Relaxed point defects in InGaS3 (Cmc21)

Each is one defect in a periodic cell, named by the atoms that it adds and removes. Nearby atoms may have rearranged, and its site needn't be the most stable one. Unless it was free, the lattice is the bulk crystal's, which may come from another functional.

In in place of one S atom (Ga10In11S29, charge +6, atomic moments summing to 0.7 μB), loosely relaxed in r2SCAN+rVV10:
50
Lattice="7.527 0 -6.1573 5.6452 9.617 0 5.6452 -9.617 6.1573" pbc="T T T"
S 13.323 8.391 -4.971
S 8.87 3.019 -4.947
S 11.187 5.543 -4.623
In 13.307 6.379 -2.856
Ga 13.073 2.268 -2.758
In 9.662 6.512 -2.774
Ga 9.256 2.421 -2.657
Ga 5.583 2.048 -2.575
S 11.144 1.326 -1.954
S 7.588 7.583 -1.951
S 9.539 -1.847 -1.9
S 5.86 -1.797 -1.841
S 7.541 1.205 -1.804
S 14.945 1.245 -1.827
S 11.254 -5.445 -1.628
S 3.674 1.15 -1.611
S 5.677 4.199 -1.646
S 13.113 4.244 -1.49
S 9.349 4.364 -1.43
S 13.312 -2.461 -1.292
In 13.374 -4.883 -0.5
In 9.351 -6.388 -0.057
In 3.734 3.33 -0.068
In 11.195 3.184 0.019
In 7.441 3.203 0.096
Ga 9.515 -2.112 0.303
Ga 16.967 -2.133 0.339
Ga 7.721 7.343 0.3
In 13.161 -8.523 0.395
Ga 5.751 -2.103 0.382
Ga 13.227 -0.815 0.435
S 13.132 1.774 1.095
S 5.489 2.041 1.184
S 9.349 1.953 1.194
S 10.932 -7.94 1.342
S 3.838 -1.186 1.275
S 7.633 -1.166 1.301
S 9.637 -4.199 1.397
S 5.677 -4.165 1.537
S 11.27 -1.159 1.48
S 15.284 -0.95 1.461
S 7.453 5.427 1.552
In 7.641 -3.143 2.915
In 3.802 -3.128 3.052
In 11.2 -3.167 3.246
Ga 7.552 -7.652 3.372
Ga 9.344 2.1 3.407
S 11.26 0.962 4.103
S 7.744 -5.445 4.19
S 9.358 -1.876 4.306
